Relaxed structures: P63/mmc MoTe2(0001) on R-3m TlErS2(0001)

8 cells of MoTe2(0001) on 6 of TlErS2(0001), with [11-20] along [1-100]; the film is strained by −3.6% and −3.6% in the plane and +3.0% along its normal. The learned potential PET-MAD placed the film on the substrate, for up to three pairs of terminations. DFT then relaxed up to 6 Å on each side of the interface, with the rest of the substrate held and the rest of the film rigid, and the same atoms of each slab alone.

The interface (18 Er, 32 Mo, 36 S, 64 Te and 18 Tl atoms), relaxed in r2SCAN+rVV10:
168
Lattice="-5.9181 -3.4168 0 5.9181 -10.2504 0 0 0 64" pbc="T T F"
Tl 1.88 -10.301 6.612
Tl -0.093 -6.885 6.612
Tl -2.065 -3.468 6.612
S 0.024 -11.369 8.539
S 3.909 -11.406 8.474
S -1.949 -7.952 8.539
S 1.936 -7.99 8.474
S -0.037 -4.573 8.474
S -3.921 -4.535 8.539
Er 3.958 -9.101 9.98
Er 1.985 -5.684 9.98
Er 0.013 -2.268 9.98
Er 1.956 -12.534 10.056
Er -0.017 -9.117 10.056
Er -1.989 -5.7 10.056
S 5.885 -10.264 11.526
S 2.003 -10.227 11.546
S 0.03 -6.81 11.546
S 3.913 -6.847 11.526
S -1.943 -3.393 11.546
S 1.94 -3.431 11.526
Tl 0 -11.389 13.777
Tl -1.973 -7.973 13.777
Tl 1.973 -7.973 13.777
Tl -3.945 -4.556 13.777
Tl 0 -4.556 13.777
Tl -1.973 -1.139 13.777
S 0 -9.111 16.034
S 3.945 -9.111 16.034
S -1.973 -5.695 16.034
S 1.973 -5.695 16.034
S -3.945 -2.278 16.034
S 0 -2.278 16.034
Er 1.973 -10.25 17.512
Er 0 -6.834 17.512
Er 3.945 -6.834 17.512
Er -1.973 -3.417 17.512
Er 1.973 -3.417 17.512
Er 0 0 17.512
S 0 -11.389 18.991
S -1.973 -7.973 18.991
S 1.973 -7.973 18.991
S -3.945 -4.556 18.991
S 0 -4.556 18.991
S -1.973 -1.139 18.991
Tl 0 -9.111 21.247
Tl 3.945 -9.111 21.247
Tl -1.973 -5.695 21.247
Tl 1.973 -5.695 21.247
Tl -3.945 -2.278 21.247
Tl 0 -2.278 21.247
S 0.023 -13.652 23.511
S 1.946 -10.258 23.496
S -1.952 -10.228 23.515
S -3.919 -6.819 23.518
S -0.023 -6.841 23.504
S -1.996 -3.431 23.5
Er -0.021 -11.392 25.003
Er 3.956 -11.378 24.959
Er -1.98 -7.972 25.016
Er 1.986 -7.962 24.968
Er -3.96 -4.566 25.008
Er 0.013 -4.543 24.972
S 3.927 -9.121 26.439
S 1.965 -5.696 26.434
S -0.022 -2.281 26.439
S 1.985 -12.51 26.464
S 0.031 -9.094 26.495
S -1.941 -5.673 26.503
Tl 2.059 -10.233 28.333
Tl 0.137 -6.774 28.342
Tl -1.937 -3.337 28.317
Te 1.838 -12.329 31.872
Te -1.123 -10.608 31.861
Te 4.798 -10.616 31.863
Te 1.832 -8.886 31.891
Te -1.137 -7.2 31.907
Te -4.078 -5.492 31.877
Te 1.84 -5.483 31.884
Te -1.103 -3.793 31.917
Mo 0.846 -10.615 33.71
Mo -2.111 -8.92 33.734
Mo 3.821 -8.902 33.712
Mo 0.846 -7.182 33.732
Mo -2.122 -5.491 33.741
Mo -5.069 -3.786 33.718
Mo 0.872 -3.776 33.742
Mo -2.107 -2.065 33.717
Te 1.836 -12.32 35.556
Te -1.114 -10.623 35.568
Te 4.795 -10.611 35.561
Te 1.841 -8.908 35.554
Te -1.125 -7.203 35.577
Te -4.086 -5.477 35.586
Te 1.841 -5.492 35.586
Te -1.12 -3.774 35.569
Te 0.85 -10.62 39.127
Te -2.109 -8.912 39.127
Te 3.809 -8.912 39.127
Te 0.85 -7.204 39.127
Te -2.109 -5.495 39.127
Te -5.068 -3.787 39.127
Te 0.85 -3.787 39.127
Te -2.109 -2.078 39.127
Mo 1.835 -12.329 40.971
Mo -1.124 -10.621 40.971
Mo 4.794 -10.621 40.971
Mo 1.835 -8.912 40.971
Mo -1.124 -7.204 40.971
Mo -4.083 -5.496 40.971
Mo 1.835 -5.496 40.971
Mo -1.124 -3.787 40.971
Te 0.849 -10.62 42.816
Te -2.11 -8.911 42.816
Te 3.808 -8.911 42.816
Te 0.849 -7.203 42.816
Te -2.11 -5.495 42.816
Te -5.069 -3.786 42.816
Te 0.849 -3.786 42.816
Te -2.11 -2.078 42.816
Te 1.838 -12.325 46.461
Te -1.121 -10.616 46.461
Te 4.797 -10.616 46.461
Te 1.838 -8.908 46.461
Te -1.121 -7.2 46.461
Te -4.08 -5.491 46.461
Te 1.838 -5.491 46.461
Te -1.121 -3.783 46.461
Mo 0.853 -10.616 48.305
Mo -2.106 -8.907 48.305
Mo 3.812 -8.907 48.305
Mo 0.853 -7.199 48.305
Mo -2.106 -5.491 48.305
Mo -5.065 -3.782 48.305
Mo 0.853 -3.782 48.305
Mo -2.106 -2.074 48.305
Te 1.839 -12.325 50.151
Te -1.12 -10.617 50.151
Te 4.798 -10.617 50.151
Te 1.839 -8.909 50.151
Te -1.12 -7.2 50.151
Te -4.079 -5.492 50.151
Te 1.839 -5.492 50.151
Te -1.12 -3.783 50.151
Te 0.857 -10.624 53.702
Te -2.102 -8.916 53.702
Te 3.816 -8.916 53.702
Te 0.857 -7.207 53.702
Te -2.102 -5.499 53.702
Te -5.061 -3.79 53.702
Te 0.857 -3.79 53.702
Te -2.102 -2.082 53.702
Mo 1.841 -12.332 55.546
Mo -1.118 -10.623 55.546
Mo 4.8 -10.623 55.546
Mo 1.841 -8.915 55.546
Mo -1.118 -7.207 55.546
Mo -4.077 -5.498 55.546
Mo 1.841 -5.498 55.546
Mo -1.118 -3.79 55.546
Te 0.857 -10.623 57.384
Te -2.102 -8.915 57.384
Te 3.816 -8.915 57.384
Te 0.857 -7.207 57.384
Te -2.102 -5.498 57.384
Te -5.061 -3.79 57.384
Te 0.857 -3.79 57.384
Te -2.102 -2.081 57.384

The strained slab of P63/mmc MoTe2(0001) alone (32 Mo and 64 Te atoms), relaxed in r2SCAN+rVV10:
96
Lattice="-5.9181 -3.4168 0 5.9181 -10.2504 0 0 0 40.32" pbc="T T F"
Te 1.829 -12.322 7.419
Te -1.13 -10.614 7.419
Te 4.788 -10.614 7.42
Te 1.829 -8.906 7.42
Te -1.13 -7.197 7.419
Te -4.088 -5.488 7.419
Te 1.829 -5.489 7.419
Te -1.13 -3.781 7.419
Mo 0.841 -10.613 9.259
Mo -2.118 -8.904 9.258
Mo 3.801 -8.904 9.258
Mo 0.841 -7.195 9.258
Mo -2.118 -5.487 9.258
Mo -5.076 -3.778 9.258
Mo 0.842 -3.779 9.258
Mo -2.118 -2.071 9.258
Te 1.827 -12.322 11.103
Te -1.132 -10.613 11.103
Te 4.786 -10.613 11.102
Te 1.827 -8.904 11.102
Te -1.131 -7.196 11.103
Te -4.091 -5.488 11.102
Te 1.827 -5.488 11.102
Te -1.132 -3.78 11.102
Te 0.842 -10.617 14.644
Te -2.117 -8.908 14.644
Te 3.801 -8.908 14.644
Te 0.842 -7.2 14.644
Te -2.117 -5.492 14.644
Te -5.076 -3.783 14.644
Te 0.842 -3.783 14.644
Te -2.117 -2.075 14.644
Mo 1.827 -12.326 16.488
Mo -1.132 -10.617 16.488
Mo 4.786 -10.617 16.488
Mo 1.827 -8.909 16.488
Mo -1.132 -7.201 16.488
Mo -4.091 -5.492 16.488
Mo 1.827 -5.492 16.488
Mo -1.132 -3.784 16.488
Te 0.842 -10.616 18.333
Te -2.118 -8.908 18.333
Te 3.801 -8.908 18.333
Te 0.842 -7.199 18.333
Te -2.117 -5.491 18.333
Te -5.077 -3.783 18.333
Te 0.842 -3.783 18.333
Te -2.117 -2.074 18.333
Te 1.83 -12.321 21.979
Te -1.129 -10.613 21.979
Te 4.789 -10.613 21.979
Te 1.83 -8.905 21.979
Te -1.129 -7.196 21.979
Te -4.088 -5.488 21.979
Te 1.83 -5.488 21.979
Te -1.129 -3.779 21.979
Mo 0.845 -10.612 23.823
Mo -2.114 -8.904 23.823
Mo 3.804 -8.904 23.823
Mo 0.845 -7.196 23.823
Mo -2.114 -5.487 23.823
Mo -5.073 -3.779 23.823
Mo 0.845 -3.779 23.823
Mo -2.114 -2.07 23.823
Te 1.832 -12.322 25.668
Te -1.128 -10.614 25.668
Te 4.791 -10.614 25.668
Te 1.832 -8.905 25.668
Te -1.127 -7.197 25.668
Te -4.086 -5.488 25.668
Te 1.832 -5.488 25.668
Te -1.127 -3.78 25.668
Te 0.849 -10.62 29.219
Te -2.11 -8.912 29.219
Te 3.808 -8.912 29.219
Te 0.849 -7.204 29.219
Te -2.11 -5.495 29.219
Te -5.069 -3.787 29.219
Te 0.849 -3.787 29.219
Te -2.11 -2.078 29.219
Mo 1.833 -12.328 31.063
Mo -1.126 -10.62 31.063
Mo 4.792 -10.62 31.063
Mo 1.833 -8.912 31.063
Mo -1.126 -7.203 31.063
Mo -4.085 -5.495 31.063
Mo 1.833 -5.495 31.063
Mo -1.126 -3.786 31.063
Te 0.849 -10.62 32.901
Te -2.11 -8.911 32.901
Te 3.809 -8.911 32.901
Te 0.849 -7.203 32.901
Te -2.109 -5.495 32.901
Te -5.069 -3.786 32.901
Te 0.85 -3.786 32.901
Te -2.11 -2.078 32.901
